Relaxed structures: Cmcm BaPd(010) on Fm-3m Au(100)

2 cells of BaPd(010) on 5 of Au(100), with [101] along [01-3]; the film is strained by +4.6% and −0.3% in the plane and −2.9% along its normal. The learned potential PET-MAD placed the film on the substrate, for up to three pairs of terminations. DFT then relaxed up to 6 Å on each side of the interface, with the rest of the substrate held and the rest of the film rigid, and the same atoms of each slab alone.

The interface (30 Au, 8 Ba and 8 Pd atoms), relaxed in r2SCAN+rVV10:
46
Lattice="2.9074 5.8147 0 -5.8147 2.9074 0 0 0 34.56" pbc="T T F"
Au -1.451 1.448 6.569
Au -4.358 4.355 6.569
Au -1.451 4.355 6.569
Au 1.456 4.355 6.569
Au -1.451 7.262 6.569
Au -2.906 2.9 8.606
Au 0.001 2.9 8.606
Au -2.906 5.807 8.606
Au 0.001 5.807 8.606
Au -2.906 8.715 8.606
Au -1.447 1.457 10.674
Au -4.354 4.364 10.674
Au -1.447 4.364 10.674
Au 1.46 4.364 10.674
Au -1.447 7.271 10.674
Au -2.903 2.913 12.668
Au 0.027 2.931 12.731
Au -2.929 5.847 12.738
Au 0.025 5.8 12.733
Au 2.885 5.795 12.741
Au -1.349 1.672 14.785
Au -4.449 4.161 14.778
Au 1.43 4.366 14.795
Au -1.66 4.466 14.773
Au -1.241 7.182 14.78
Au -0.355 3.599 16.946
Au -3.608 5.5 16.947
Au 0.633 6.166 16.933
Au -2.614 8.07 16.906
Au -2.943 2.925 17.654
Ba -0.039 1.457 19.194
Pd 1.411 4.371 19.249
Ba -1.491 5.838 19.201
Pd -2.944 2.921 20.447
Pd -0.475 3.74 21.397
Pd -2.509 7.916 21.403
Ba -3.688 5.135 22.372
Ba 0.695 6.518 22.375
Ba -0.77 3.644 24.821
Ba -2.224 8.005 24.821
Pd -3.674 5.106 25.656
Pd 0.687 6.559 25.656
Pd -0.036 1.464 27.071
Pd -1.49 5.825 27.071
Ba -2.947 2.918 28.083
Ba 1.414 4.372 28.083

The strained slab of Cmcm BaPd(010) alone (8 Ba and 8 Pd atoms), relaxed in r2SCAN+rVV10:
16
Lattice="2.9074 5.8147 0 -5.8147 2.9074 0 0 0 22.4" pbc="T T F"
Ba -0.056 1.454 6.672
Ba -1.51 5.816 6.672
Pd 1.397 4.363 7.648
Pd -2.965 2.91 7.651
Pd -0.783 3.639 9.122
Pd -2.239 7.999 9.122
Ba -3.691 5.091 9.949
Ba 0.67 6.544 9.949
Ba -0.785 3.635 12.424
Ba -2.239 7.996 12.424
Pd -3.689 5.096 13.258
Pd 0.672 6.55 13.258
Pd -0.051 1.455 14.674
Pd -1.505 5.816 14.674
Ba -2.962 2.909 15.685
Ba 1.399 4.363 15.685
